Relaxed structures: amorphous SiO2/HfO2 with an oxide layer of 75% Ac and 25% Cs

Each slab has the added oxide between SiO2 below and HfO2 above. Learned potentials melted, quenched and relaxed it. DFT then relaxed only its middle, for up to 12 steps.

A slab (Ac6Cs2Hf24O106Si24), relaxed in r2SCAN:
162
Lattice="10.5 0 0 0 10.5 0 0 0 30" pbc="T T F"
O 6.974 1.133 5.237
O 4.211 0.313 5.418
O 9.504 0.503 5.427
O 8.792 3.213 5.427
O 1.548 0.157 5.462
Si 8.408 1.641 5.826
O 10.424 8.464 5.955
Si 5.689 0.572 6.088
Si 2.854 0.858 6.134
O 9.564 5.928 6.075
Si 0.152 10.073 6.121
O 3.076 2.492 6.209
Si 8.686 4.574 6.372
O 7.142 5.053 6.354
O 6.045 9.573 6.582
Si 9.586 7.378 6.853
O 4.683 4.481 6.971
O 8.088 7.968 6.952
O 5.433 1.809 7.125
Si 4.251 2.934 7.27
Si 5.97 5.375 7.418
O 8.391 1.663 7.461
O 5.741 6.997 7.497
Si 6.633 8.383 7.495
O 2.651 0.529 7.744
O 0.504 2.255 7.799
O 0.215 10.229 7.756
O 9.149 4.119 7.866
Si 9.465 2.589 8.263
Si 1.196 0.878 8.378
O 10.138 7.206 8.386
O 3.826 2.789 8.81
O 6.43 4.784 8.854
O 6.766 9.087 8.937
O 6.031 1.205 9.787
O 9.243 2.376 9.841
O 1.317 0.808 9.996
Si 10.434 7.088 9.99
Si 6.533 10.151 10.082
Si 3.659 3.258 10.319
Si 6.348 4.893 10.433
O 1.359 6.538 10.372
O 10.278 8.619 10.548
O 2.222 3.874 10.633
O 4.813 4.36 10.78
O 9.167 6.322 10.761
O 6.593 6.416 10.918
O 7.489 3.969 11.041
O 5.162 9.905 11.028
O 7.763 10.423 11.105
Si 5.165 1.066 11.201
O 3.837 1.935 11.249
Si 8.886 3.183 11.205
Si 1.062 0.67 11.614
O 10.176 4.052 11.604
Si 7.979 6.704 11.816
Ac 3.285 6.396 11.884
O 10.057 0.151 11.953
Si 1.224 3.724 11.969
Si 9.691 9.045 11.985
O 8.264 8.258 12.202
O 1.249 2.123 12.307
O 8.553 2.194 12.432
O 2.037 10.11 12.394
Si 7.683 0.815 12.509
O 6.109 1.444 12.458
O 1.849 4.704 13.044
O 7.795 5.898 13.219
O 5.201 6.494 13.25
O 0.061 8.579 13.281
O 2.386 7.677 13.576
Si 1.604 9.072 13.645
O 7.868 0.165 13.923
Cs 5.005 9.482 14.049
Si 6.413 6.157 14.264
Ac 7.22 2.672 15.134
O 6.085 4.824 15.124
Ac 0.365 6.27 15.063
O 1.868 9.695 15.083
Cs 2.522 2.249 15.3
O 6.761 7.359 15.271
O 0.031 3.927 15.577
O 5.534 1.47 15.871
O 9.786 7.941 16.05
Ac 8.033 9.216 16.281
O 4.479 8.529 16.535
O 8.752 1.817 16.84
O 1.916 6.77 16.836
Hf 2.636 8.72 16.856
Hf 9.661 3.635 17.239
O 8.323 5.076 17.245
Ac 5.329 6.353 17.55
O 2.66 0.025 17.773
Ac 5.083 1.167 18.204
O 7.257 7.741 18.427
O 7.183 10.308 18.446
O 0.105 4.973 18.553
O 2.984 2.468 18.681
O 7.139 2.543 18.747
O 3.106 7.908 18.719
O 10.326 10.36 18.719
O 10.43 2.418 18.789
O 3.512 5.207 18.919
O 10.372 7.497 18.912
Hf 1.711 6.339 19.042
Hf 8.639 6.256 18.981
Hf 1.52 1.021 19.106
Hf 8.634 1.089 19.075
O 6.602 5.354 19.343
O 5.065 10.085 20.057
Hf 3.265 3.696 20.235
Hf 6.899 8.919 20.162
Hf 7.002 3.723 20.328
Hf 10.359 8.94 20.301
Hf 10.486 3.761 20.393
O 8.808 4.868 20.449
Hf 3.529 8.863 20.416
O 1.766 10.085 20.437
O 8.585 10.103 20.538
O 5.114 2.85 20.633
O 1.614 4.918 20.592
O 8.561 7.584 20.736
O 1.61 2.334 20.804
O 8.712 2.335 20.784
O 1.657 7.562 20.787
O 5.186 7.66 20.78
O 3.391 3.536 22.443
O 6.902 3.534 22.445
O 10.398 3.536 22.446
O 3.394 8.783 22.438
O 6.902 8.783 22.439
O 10.397 8.784 22.439
O 3.393 1.007 22.637
O 6.899 1.006 22.635
O 10.395 1.007 22.64
O 3.397 6.256 22.638
O 6.895 6.254 22.634
O 10.394 6.255 22.638
Hf 1.644 2.123 22.929
Hf 5.145 2.12 22.922
Hf 8.647 2.124 22.927
Hf 1.644 7.37 22.92
Hf 5.146 7.37 22.923
Hf 8.646 7.372 22.921
Hf 3.394 4.784 24.029
Hf 6.895 4.786 24.029
Hf 10.394 4.785 24.031
Hf 3.394 10.031 24.024
Hf 6.897 10.035 24.024
Hf 10.395 10.032 24.026
O 5.146 0.679 24.447
O 1.647 3.488 24.405
O 5.142 3.489 24.393
O 8.65 3.49 24.404
O 1.647 8.735 24.395
O 5.146 8.738 24.393
O 8.648 8.738 24.396
O 1.644 0.678 24.455
O 8.645 0.681 24.454
O 1.644 5.931 24.452
O 5.147 5.932 24.455
O 8.641 5.933 24.452

A slab (Ac6Cs2Hf24O106Si24), relaxed in r2SCAN:
162
Lattice="10.5 0 0 0 10.5 0 0 0 30" pbc="T T F"
O 3.003 5.303 5.22
O 2.218 7.992 5.253
O 0.328 6.162 5.453
O 0.389 10.054 5.49
O 3.007 0.001 5.783
O 3.948 2.685 5.774
Si 1.937 6.441 5.758
O 8.006 0.011 5.911
O 5.602 4.932 6
O 9.13 8.247 5.979
Si 1.809 9.397 6.015
Si 4.059 4.326 6.066
O 8.254 5.712 6.218
Si 9.542 6.713 6.331
Si 9.46 9.825 6.274
Si 3.913 1.186 6.492
O 5.473 0.71 6.648
Si 6.841 5.403 6.997
Si 6.946 0.243 7.154
O 2.064 6.485 7.383
O 3.537 4.511 7.547
O 1.465 8.93 7.578
O 6.519 6.773 7.821
O 9.767 10.467 7.764
O 3.166 1.264 7.938
O 10.076 6.903 7.858
O 6.835 9.361 8.024
O 7.665 1.368 8.106
O 7.048 4.171 8.053
Si 1.074 7.456 8.219
O 0.883 4.496 8.437
Si 2.408 4.952 8.582
Si 9.141 1.09 8.78
Si 6.793 7.977 8.88
O 10.055 2.446 9.016
Si 3.519 1.347 9.498
Si 10.34 3.897 9.588
O 4.893 2.152 9.717
Si 7.377 4.155 9.679
O 1.468 7.197 9.709
O 8.94 4.66 9.762
O 8.102 7.745 9.784
O 5.46 8.209 9.786
O 2.953 4.638 10.042
O 3.684 10.315 10.001
O 9.121 0.401 10.214
O 2.34 2.053 10.345
O 7.278 2.694 10.393
O 6.473 5.192 10.515
O 6.215 0.114 10.636
Si 5 9.539 10.584
O 0.719 9.351 10.823
Si 6.006 1.759 10.881
O 0.646 3.902 10.983
Si 2.25 3.535 11.116
Si 8.662 7.631 11.331
Si 1.068 7.792 11.337
O 10.14 6.951 11.422
Si 9.932 10.23 11.448
O 2.527 7.246 11.828
O 4.433 9.055 12.019
O 8.826 9.121 11.956
Si 6.386 5.712 12.096
O 4.952 6.457 12.231
O 7.583 6.838 12.209
O 5.493 1.902 12.354
O 10.472 0.768 12.517
O 2.806 3.446 12.559
Si 3.885 7.589 12.649
Ac 2.262 0.104 13.079
O 6.534 4.604 13.198
O 0.876 8.501 13.161
Cs 9.456 3.807 13.706
Cs 6.688 9.78 13.965
O 3.735 7.962 14.171
Ac 4.657 3.313 14.252
O 3.273 1.341 14.675
Hf 0.607 7.772 15.036
O 0.283 5.88 15.138
O 3.339 4.99 15.471
O 5.597 1.401 15.917
O 6.952 7.621 15.966
O 9.766 8.735 16.026
O 1.729 10.35 16.273
O 0.665 3.351 16.353
Ac 4.702 7.029 16.362
O 1.99 7.408 16.413
Hf 1.658 5.014 16.452
Hf 3.636 0.908 16.593
O 7.728 10.434 16.558
Ac 10.175 1.157 16.856
O 4.352 9.53 16.941
Si 6.789 1.169 17.006
O 7.768 2.464 17.036
Hf 8.111 8.439 17.24
O 3.741 2.772 17.351
Hf 2.127 8.905 17.755
O 8.924 6.815 18.128
O 2.503 5.381 18.359
O 5.624 5.616 18.38
O 6.064 0.724 18.457
O 3.636 7.81 18.5
O 2.947 0.135 18.638
Ac 7.917 4.449 18.58
O 9.402 9.996 18.721
Hf 4.089 4.053 18.855
O 6.535 8.312 18.882
O 0.551 1.771 19.065
Hf 4.831 9.471 19.147
O 1.287 8.142 19.375
O 5.825 3.29 19.546
O 8.25 2.423 19.939
O 2.974 3.064 20.096
Hf 2.494 6.649 20.146
Hf 9.56 0.89 20.183
Hf 2.34 1.28 20.208
Hf 5.837 6.723 20.183
Ac 9.578 7.723 20.239
Hf 6.381 1.599 20.345
O 4.217 5.494 20.639
O 7.636 5.827 20.626
O 4.466 0.457 20.65
O 0.826 5.812 20.727
O 4.516 8.193 20.673
O 7.73 0.052 20.831
O 0.802 0.06 20.892
O 2.542 1.449 22.423
O 6.039 1.45 22.42
O 9.54 1.452 22.42
O 2.542 6.697 22.407
O 6.046 6.701 22.406
O 9.549 6.698 22.404
O 2.546 4.168 22.606
O 6.044 4.171 22.599
O 9.544 4.17 22.604
O 2.544 9.422 22.611
O 6.042 9.424 22.615
O 9.545 9.424 22.608
Hf 0.794 0.038 22.902
Hf 4.293 0.039 22.907
Hf 7.794 0.039 22.904
Hf 0.795 5.285 22.887
Hf 4.294 5.287 22.886
Hf 7.794 5.288 22.885
Hf 2.544 2.703 24.005
Hf 6.043 2.706 24
Hf 9.542 2.704 24.003
Hf 2.543 7.946 23.995
Hf 6.044 7.948 23.996
Hf 9.546 7.947 23.992
O 0.789 1.404 24.377
O 4.295 1.408 24.38
O 7.792 1.41 24.376
O 0.794 3.847 24.42
O 4.295 3.852 24.421
O 7.791 3.853 24.419
O 0.794 6.649 24.363
O 4.297 6.654 24.358
O 7.796 6.655 24.358
O 0.794 9.091 24.424
O 4.29 9.095 24.43
O 7.797 9.096 24.425

A slab (Ac6Cs2Hf24O106Si24), relaxed in r2SCAN:
162
Lattice="10.5 0 0 0 10.5 0 0 0 30" pbc="T T F"
O 2.867 2.865 5.426
O 5.545 3.432 5.393
O 0.218 3.483 5.388
O 0.972 0.906 5.524
O 7.656 1.917 5.462
O 0.403 8.743 5.581
O 8.999 10.304 5.581
O 10.279 6.094 5.699
O 8.203 4.44 5.797
Si 1.363 2.436 5.915
Si 7.058 3.302 6.01
Si 9.795 4.607 6.148
O 2.228 7.192 6.111
Si 0.024 10.211 6.103
Si 7.805 0.562 6.326
Si 4.264 2.882 6.272
Si 0.621 7.326 6.322
O 6.435 10.212 6.322
O 4.045 9.175 6.571
O 4.459 1.349 6.801
Si 3.308 7.849 7.12
Si 5.028 10.358 7.104
O 4.31 6.599 7.41
O 1.403 2.57 7.536
O 4.238 3.925 7.53
O 6.815 3.069 7.58
O 0.079 10.281 7.74
O 10.083 4.404 7.76
O 8.265 0.832 7.871
O 2.075 5.135 7.941
O 0.199 7.421 7.906
Si 3.682 5.298 8.163
Si 1.043 3.939 8.336
O 2.537 8.238 8.509
O 5.268 10.115 8.684
Si 9.358 0.05 8.792
Si 7.109 3.05 9.168
Si 1.18 7.648 9.208
O 8.482 9.264 9.261
O 6.805 4.578 9.665
O 4.05 5.378 9.699
O 6.276 1.823 9.775
O 8.598 2.91 9.806
O 1.001 3.768 9.909
Si 5.379 0.485 10.085
O 9.929 0.823 10.091
O 8.366 6.75 10.051
O 0.161 8.491 10.139
O 1.73 6.659 10.391
Si 9.036 8.231 10.392
O 3.974 1.275 10.566
Si 7.418 5.629 10.736
Si 9.121 1.942 10.989
Si 4.617 5.294 11.182
O 5.976 6.216 11.343
O 5.78 10.005 11.25
Si 1.024 3.647 11.505
O 4.776 3.717 11.546
Si 3.878 2.369 11.759
O 10.257 2.723 11.922
O 2.322 2.796 11.901
O 8.768 8.56 11.9
O 8.145 5.004 12.038
Si 1.967 6.418 12.007
Cs 1.452 10.285 11.968
O 8.143 1.359 12.081
O 3.538 5.946 12.181
O 1.048 5.06 12.281
Ac 6.689 8.604 12.964
O 1.759 7.556 13.089
O 4.226 1.755 13.213
Si 7.769 4.977 13.652
O 6.474 3.954 13.826
O 7.233 6.391 14.188
Ac 8.764 1.819 14.297
O 8.947 4.246 14.459
Hf 5.212 2.751 14.627
O 8.182 9.563 14.735
O 0.081 0.215 14.774
O 5.165 8.478 15.005
O 6.505 1.52 15.329
Ac 2.444 8.841 15.295
Si 9.62 9.63 15.547
Cs 0.663 5.571 15.562
O 0.027 8.377 15.94
O 4.365 3.892 15.958
Ac 5.586 6.277 16.158
Ac 6.255 9.939 16.558
O 3.591 10.495 16.677
O 3.27 7.213 16.782
O 8.96 -0.001 16.86
O 7.304 7.696 17.319
Ac 3.356 3.491 18.245
O 1.951 5.521 18.436
O 4.918 1.52 18.488
O 7.252 5.113 18.466
O 4.673 5.586 18.55
O 10.027 2.076 18.64
O 9.773 5.299 18.572
O 4.804 8.743 18.57
Hf 3.526 10.451 18.62
O 7.536 1.883 18.651
Hf 8.476 6.952 18.693
Hf 8.931 0.292 18.801
Hf 3.211 7.078 18.806
O 9.563 8.746 18.812
O 2.091 8.996 18.912
O 2.178 1.315 19.104
Hf 8.543 3.616 19.074
O 7.204 10.215 19.786
Hf 6.013 1.791 20.104
Hf 5.921 5.279 20.115
Hf 0.739 5.356 20.082
Hf 0.761 2.042 20.234
O 7.118 7.103 20.16
Hf 0.543 8.618 20.183
Hf 5.889 8.737 20.242
O 1.851 3.678 20.276
O 1.84 7.036 20.431
O 10.189 0.107 20.537
O 4.708 3.499 20.466
O 7.17 3.579 20.511
O 4.65 0.02 20.629
O 9.816 6.982 20.622
O 4.583 7.053 20.646
O 9.831 3.63 20.672
O 0.534 1.802 22.29
O 5.783 1.801 22.288
O 0.535 5.302 22.291
O 5.785 5.303 22.29
O 0.535 8.801 22.289
O 5.785 8.801 22.29
O 3.256 1.8 22.484
O 8.507 1.799 22.483
O 3.256 5.298 22.485
O 8.507 5.298 22.485
O 3.257 8.797 22.485
O 8.506 8.798 22.485
Hf 4.37 0.049 22.772
Hf 9.62 0.049 22.772
Hf 4.37 3.548 22.773
Hf 9.622 3.548 22.773
Hf 4.371 7.048 22.774
Hf 9.621 7.049 22.773
Hf 1.784 1.797 23.873
Hf 7.033 1.797 23.873
Hf 1.784 5.297 23.876
Hf 7.035 5.297 23.875
Hf 1.785 8.795 23.875
Hf 7.034 8.796 23.873
O 0.489 0.051 24.247
O 5.738 0.052 24.246
O 0.488 3.551 24.247
O 5.739 3.551 24.245
O 0.488 7.052 24.249
O 5.738 7.051 24.249
O 2.93 0.047 24.295
O 8.18 0.046 24.296
O 2.93 3.547 24.299
O 8.18 3.547 24.298
O 2.929 7.045 24.298
O 8.179 7.046 24.297

A slab (Ac6Cs2Hf24O106Si24), relaxed in r2SCAN:
162
Lattice="10.5 0 0 0 10.5 0 0 0 29" pbc="T T F"
O 1.528 5.65 5.008
O 10.086 7.745 5.107
O 4.692 8.739 5.149
O 2.357 2.89 5.209
O 7.409 8.107 5.196
O 2.846 0.21 5.257
O 0.362 1.265 5.283
O 3.949 4.829 5.633
O 2.122 8.178 5.628
Si 0.961 7.053 5.689
O 8.904 10.155 5.677
Si 1.901 1.433 5.771
Si 2.369 4.428 5.763
Si 8.849 8.543 5.829
O 8.444 2.309 5.909
O 6.804 4.389 5.922
Si 3.306 9.261 5.855
Si 5.981 8.136 5.959
Si 9.491 1.085 6.129
Si 5.364 5.053 6.403
O 5.612 6.641 6.442
Si 8.04 3.655 6.732
O 9.398 4.539 6.984
O 1.598 4.3 7.219
O 0.579 6.617 7.207
O 6.166 9.104 7.267
O 1.927 1.31 7.404
O 8.875 8.168 7.403
O 3.611 9.394 7.455
O 9.86 1.13 7.716
Si 0.256 5.11 7.722
O 5.057 4.369 7.834
O 7.438 3.297 8.209
Si 4.966 9.235 8.346
Si 0.757 1.27 8.521
Si 6.085 3.801 8.961
Si 8.817 8.254 8.982
O 5.24 0.017 9.287
O 10.496 5.037 9.298
O 7.832 6.974 9.272
O 4.772 7.95 9.348
O 0.903 10.355 9.325
O 10.307 7.974 9.625
O 8.181 9.534 9.624
O 0.627 2.36 9.687
O 5.384 2.615 9.738
O 6.497 4.926 10.111
Si 0.867 9.044 10.231
Si 4.802 1.207 10.332
O 2.367 8.46 10.315
Si 7.43 6.173 10.57
Si 3.748 7.717 10.582
O 3.272 1.239 10.705
O 3.474 6.146 10.85
Si 10.268 5.073 10.884
O 8.884 1.495 11.039
Si 10.325 2.131 11.099
O 8.816 5.691 11.282
O 0.985 5.845 11.589
O 5.62 1.015 11.74
O 10.233 3.656 11.652
Ac 7.576 10.126 11.732
O 6.752 7.089 11.758
O 0.386 9.292 11.771
Si 2.522 5.566 12.043
O 4.451 8.22 11.989
O 0.729 1.324 12.229
Cs 7.228 3.39 12.496
O 3.13 4.128 12.47
Si 5.571 7.433 12.868
Si 0.282 10.398 12.973
Ac 3.25 1.566 13.085
O 2.588 6.317 13.485
O 9.264 10.405 13.479
O 5.298 6.15 13.782
O 6.233 8.602 13.869
O 1.256 10.201 14.238
O 4.989 3.158 14.444
Hf 3.8 4.698 14.43
O 4.426 10.486 14.466
O 2.146 3.286 14.884
Si 5.755 9.841 14.977
O 7.061 0.278 15.167
O 9.486 2.35 15.342
Ac 0.976 6.889 15.263
O 9.441 7.949 15.338
Ac 6.963 2.698 15.946
Ac 7.275 7.165 15.921
Ac 9.532 10.399 15.986
Hf 0.614 3.13 16.092
O 3.059 5.592 16.085
O 10.273 4.972 16.272
O 6.367 4.974 16.45
O 5.62 9.121 16.454
Cs 2.842 10.242 16.808
O 0.71 1.57 17.437
O 8.055 8.969 17.629
O 5.217 1.315 17.658
O 8.02 1.181 17.787
O 1.228 6.709 17.86
O 8.217 3.857 18.008
Hf 2.992 5.367 18.045
O 4.79 6.536 18.022
O 1.424 3.971 18.137
O 8.196 6.364 18.106
Hf 6.567 10.303 18.065
Hf 9.902 5.083 18.339
O 4.379 3.96 18.476
Hf 6.361 5.026 18.477
O 2.984 8.796 19.3
O 10.1 8.845 19.329
Hf 1.009 2.203 19.367
Hf 4.819 2.221 19.425
Hf 8.336 7.888 19.423
Hf 8.272 2.351 19.47
O 6.32 8.853 19.469
Hf 4.654 7.724 19.592
Hf 1.233 7.802 19.563
O 6.486 3.446 19.735
O 9.987 3.581 19.693
O 2.919 1.492 19.803
O 6.481 0.939 19.93
O 9.936 1.091 19.974
O 2.935 6.256 19.955
O 6.427 6.342 20.027
O 10.001 6.361 19.954
O 1.203 2.239 21.611
O 4.704 2.237 21.613
O 8.206 2.24 21.613
O 1.206 7.487 21.611
O 4.705 7.488 21.608
O 8.204 7.49 21.61
O 1.209 4.961 21.807
O 4.707 4.961 21.808
O 8.207 4.963 21.806
O 1.211 10.212 21.809
O 4.707 10.211 21.809
O 8.207 10.213 21.807
Hf 2.96 0.826 22.098
Hf 6.457 0.827 22.098
Hf 9.959 0.826 22.096
Hf 2.958 6.076 22.095
Hf 6.457 6.076 22.094
Hf 9.958 6.076 22.093
Hf 1.207 3.489 23.196
Hf 4.707 3.491 23.198
Hf 8.208 3.491 23.196
Hf 1.208 8.739 23.195
Hf 4.707 8.738 23.195
Hf 8.206 8.74 23.195
O 2.955 2.198 23.568
O 6.457 2.198 23.568
O 9.957 2.194 23.568
O 2.958 4.639 23.625
O 6.458 4.638 23.622
O 9.957 4.635 23.619
O 2.959 7.447 23.565
O 6.455 7.447 23.565
O 9.956 7.444 23.565
O 2.958 9.888 23.627
O 6.457 9.887 23.623
O 9.958 9.884 23.619

A slab (Ac6Cs2Hf24O106Si24), relaxed in r2SCAN:
162
Lattice="10.5 0 0 0 10.5 0 0 0 30" pbc="T T F"
O 2.196 9.582 5.137
O 3.457 1.497 5.277
O 4.907 9.695 5.296
O 2.229 6.995 5.422
O 3.56 4.339 5.52
O 10.252 8.343 5.653
Si 3.481 10.419 5.708
Si 1.383 8.343 5.856
O 7.583 8.795 5.907
Si 3.714 2.834 6.207
Si 2.72 5.62 6.186
O 10.402 2.577 6.417
Si 6.082 9.27 6.372
O 9.355 0.16 6.493
O 1.267 4.969 6.507
Si 9.071 9.065 6.564
O 5.261 2.635 6.727
O 6.335 0.138 7.188
Si 0.986 3.529 7.181
O 5.471 8.047 7.236
Si 9.438 1.567 7.273
O 2.467 2.821 7.303
O 3.37 10.364 7.348
O 7.912 2.169 7.426
O 3.667 6.087 7.433
Si 6.341 1.71 7.543
O 1.453 8.596 7.462
Si 4.519 7.212 8.245
O 9.073 8.654 8.152
Si 2.511 9.425 8.366
O 0.241 3.894 8.554
O 10.253 1.353 8.667
O 9.43 6.233 8.893
O 3.45 8.221 8.956
O 6.036 1.805 9.165
O 5.445 6.51 9.345
Si 9.518 7.746 9.352
O 1.791 10.376 9.46
Si 10.195 4.966 9.636
O 0.543 7.996 9.827
Si 0.456 0.696 9.978
O 5.135 4.028 10.193
O 9.162 3.981 10.382
Si 5.72 2.579 10.572
O 8.523 8.145 10.585
Si 5.572 5.539 10.669
Cs 5.797 9.376 10.695
O 0.658 5.659 10.776
O 0.854 1.91 10.949
O 9.946 10.261 10.867
O 7.167 5.465 11.053
Si 1.025 7.23 11.207
O 4.729 1.572 11.391
O 7.082 2.864 11.535
Si 8.058 4.219 11.503
O 2.451 7.597 11.703
Si 9.356 8.996 11.715
O 4.816 6.087 11.905
O 10.454 7.942 12.282
Si 0.915 2.028 12.586
O 2.393 1.379 12.905
Si 3.997 1.687 12.897
O 8.842 4.417 12.933
O 8.399 9.412 12.936
O 0.899 3.609 13.008
O 4.223 3.279 13.151
O 10.211 1.309 13.353
O 5.963 8.567 13.492
Ac 3.886 7.354 13.587
Si 10.305 4.537 13.825
O 4.665 0.766 14.005
Si 7.343 8.941 14.142
O 0.594 5.842 14.305
Ac 8.155 2.18 14.395
Si 4.548 3.829 14.63
O 3.887 5.287 14.861
O 6.11 3.703 15.039
Cs 0.482 9.07 15.005
O 7.938 7.772 15.124
O 7.352 10.32 15.074
O 9.863 3.764 15.199
O 3.688 2.966 15.782
O 3.623 8.461 15.857
Ac 1.78 4.586 16.218
Ac 4.248 0.445 16.446
O 9.124 1.353 16.644
Hf 7.642 0.118 17.068
O 5.943 6.374 17.126
Hf 7.514 7.543 17.07
O 6.413 1.638 17.198
O 6.269 9.016 17.297
O 9.049 9.056 17.296
Ac 5.45 3.98 17.547
Hf 4.217 7.507 17.483
O 3.171 5.869 17.602
O 3.906 2.122 18.41
O 3.669 9.297 18.401
O 0.832 3.784 18.595
Ac 9.262 2.546 18.66
O 0.778 7.923 18.912
O 7.807 4.468 19.045
O 8.284 7.347 19.051
Hf 9.685 9.055 19.182
O 8.167 0.17 19.343
O 0.289 0.273 19.611
O 4.644 7.251 19.618
O 5.446 0.341 19.79
O 4.77 4.096 19.97
Hf 4.305 9.197 20.244
Hf 4.361 2.058 20.253
Hf 8.143 5.842 20.349
Hf 1.119 4.167 20.477
O 3.066 0.414 20.745
O 10.195 5.638 20.688
Hf 1.098 7.244 20.681
O 2.43 5.677 20.76
Hf 4.568 5.75 20.909
Hf 7.026 0.265 20.961
Hf 1.251 0.905 21.145
O 10.274 2.671 21.069
O 6.314 2.161 21.243
O 2.521 2.791 21.171
O 2.691 8.341 21.25
O 9.914 8.385 21.173
O 6.242 8.918 21.214
O 6.462 6.01 21.299
O 1.047 4.541 22.827
O 4.546 4.54 22.828
O 8.048 4.542 22.828
O 1.046 9.79 22.809
O 4.543 9.788 22.809
O 8.045 9.789 22.811
O 1.048 2.018 23.018
O 4.551 2.016 23.017
O 8.05 2.018 23.019
O 1.047 7.263 23.01
O 4.548 7.264 23.012
O 8.047 7.263 23.011
Hf 2.8 3.132 23.314
Hf 6.299 3.132 23.314
Hf 9.798 3.134 23.314
Hf 2.798 8.381 23.294
Hf 6.298 8.38 23.294
Hf 9.798 8.379 23.294
Hf 1.049 0.543 24.397
Hf 4.549 0.542 24.397
Hf 8.049 0.543 24.398
Hf 1.047 5.799 24.407
Hf 4.547 5.8 24.408
Hf 8.047 5.8 24.408
O 2.799 1.693 24.833
O 6.301 1.692 24.836
O 9.799 1.692 24.835
O 2.796 4.508 24.782
O 6.297 4.508 24.782
O 9.796 4.508 24.783
O 2.796 6.949 24.827
O 9.797 6.949 24.829
O 6.297 6.95 24.829
O 2.799 9.755 24.762
O 6.296 9.754 24.761
O 9.801 9.753 24.762

A slab (Ac6Cs2Hf24O106Si24), relaxed in r2SCAN:
162
Lattice="10.5 0 0 0 10.5 0 0 0 30" pbc="T T F"
O 2.8 1.732 5.117
O 3.78 4.45 5.21
O 2.109 9.531 5.35
O 5.702 6.305 5.465
O 2.849 6.98 5.542
Si 3.501 2.99 5.9
Si 4.111 5.93 5.861
O 8.087 7.658 5.936
Si 2.239 0.499 6.048
O 0.204 7.961 6.248
Si 1.842 8.138 6.191
O 8.111 5.045 6.338
Si 7.133 6.383 6.338
O 4.866 2.257 6.39
O 0.777 1.049 6.475
O 9.102 10.183 6.453
Si 9.228 8.556 6.705
O 8.94 2.442 6.763
Si 9.775 1.052 7.062
O 2.535 3.349 7.164
O 3.264 0.193 7.329
Si 8.142 3.76 7.363
O 4.159 5.885 7.485
O 6.579 3.515 7.641
O 2.259 8.384 7.76
Si 5.511 2.351 7.864
O 6.653 6.576 7.88
O 4.837 8.443 7.894
Si 3.508 9.333 8.223
Si 5.133 6.892 8.328
O 8.918 8.432 8.296
O 6.283 1.079 8.51
O 9.939 0.973 8.682
Si 2.794 3.078 8.733
O 4.367 2.756 8.933
O 8.663 4.085 8.874
O 1.928 1.774 9.129
Si 0.733 0.835 9.711
O 3.701 9.81 9.726
O 2.451 4.243 9.783
O 4.784 6.515 9.847
Si 8.328 8.669 9.783
Si 6.938 0.944 10.001
O 0.941 9.82 10.07
O 8.067 10.3 10.086
O 6.782 8.196 10.203
Si 7.979 3.916 10.342
O 7.614 2.324 10.542
O 6.502 4.603 10.601
O 9.269 7.988 10.835
O 5.646 0.674 10.989
Si 5.331 5.629 11.072
Si 4.31 10.233 11.13
O 0.627 1.484 11.275
Si 2.55 4.3 11.403
O 9.006 4.483 11.434
O 4.015 4.967 11.761
Si 6.291 8.171 11.761
O 1.153 4.939 11.851
O 4.829 8.908 11.917
O 3.14 0.407 12.008
O 2.711 2.886 12.195
O 6.005 6.62 12.186
Si 1.905 1.486 12.342
Ac 10.304 9.437 12.27
Si 10.173 4.784 12.554
O 7.322 8.917 12.748
O 9.979 6.272 13.222
Cs 6.026 2.533 13.328
O 1.327 1.021 13.746
O 10.055 3.683 13.703
O 8.809 0.2 13.949
Si 7.561 9.691 14.201
O 0.546 8.354 14.378
Si 0.424 6.734 14.496
O 1.896 6.084 14.602
Cs 3.392 9.08 14.769
O 6.215 10.405 14.752
O 7.952 8.555 15.3
Ac 10.174 2.058 15.438
O 10.163 6.358 15.914
Ac 7.873 5.879 16.646
Ac 10.324 9.129 16.727
Ac 2.053 5.43 16.873
O 1.233 0.687 17.073
O 8.55 0.692 17.134
O 8.536 3.513 17.066
Ac 6.571 9.599 17.113
O 1.032 3.347 17.188
O 5.397 7.274 17.256
O 1.686 7.729 17.607
O 8.328 7.917 17.753
Hf 1.58 1.984 18.531
Hf 8.326 2.213 18.535
O 3.472 3.382 18.828
O 6.626 0.846 19.036
O 6.499 3.355 18.972
O 3.352 0.837 19.067
O 3.204 6.034 19.103
O 6.997 6.026 19.111
O 10.205 1.424 19.233
Hf 5.052 7.138 19.194
O 10.293 8.851 19.228
O 10.295 6.243 19.293
Hf 4.947 2.186 19.532
Hf 1.575 7.567 19.58
Hf 8.588 7.533 19.691
O 3.626 8.513 19.727
O 6.45 8.589 19.68
O 1.374 3.682 20.243
O 8.703 3.692 20.194
Hf 3.191 4.646 20.577
Hf 6.83 4.658 20.586
Hf 10.291 4.799 20.702
Hf 3.123 10.193 20.715
Hf 10.273 10.351 20.654
Hf 6.933 10.234 20.756
O 4.947 3.493 21.019
O 5.094 6.042 21.009
O 1.467 9.021 20.967
O 8.585 9.021 21.011
O 5.025 0.679 21.135
O 1.54 0.973 21.126
O 8.481 0.983 21.159
O 1.606 6.107 21.178
O 8.478 6.08 21.212
O 3.277 4.955 22.805
O 6.777 4.953 22.807
O 10.277 4.955 22.809
O 3.278 10.203 22.806
O 6.777 10.204 22.807
O 10.276 10.205 22.805
O 3.278 2.23 23.002
O 6.778 2.231 23.003
O 10.277 2.232 23.003
O 3.278 7.481 23.003
O 6.779 7.48 23.003
O 10.279 7.483 22.999
Hf 1.526 1.119 23.288
Hf 5.028 1.118 23.29
Hf 8.526 1.119 23.29
Hf 1.527 6.369 23.291
Hf 5.027 6.369 23.291
Hf 8.528 6.368 23.29
Hf 3.278 3.704 24.389
Hf 6.777 3.706 24.391
Hf 10.278 3.704 24.391
Hf 3.278 8.954 24.39
Hf 6.779 8.953 24.39
Hf 10.278 8.954 24.389
O 1.527 2.558 24.813
O 5.027 2.558 24.815
O 8.528 2.56 24.815
O 1.531 4.999 24.763
O 5.024 4.999 24.764
O 8.524 5 24.765
O 1.526 7.808 24.815
O 5.028 7.808 24.815
O 8.53 7.808 24.815
O 1.526 10.249 24.761
O 5.027 10.248 24.763
O 8.526 10.249 24.763
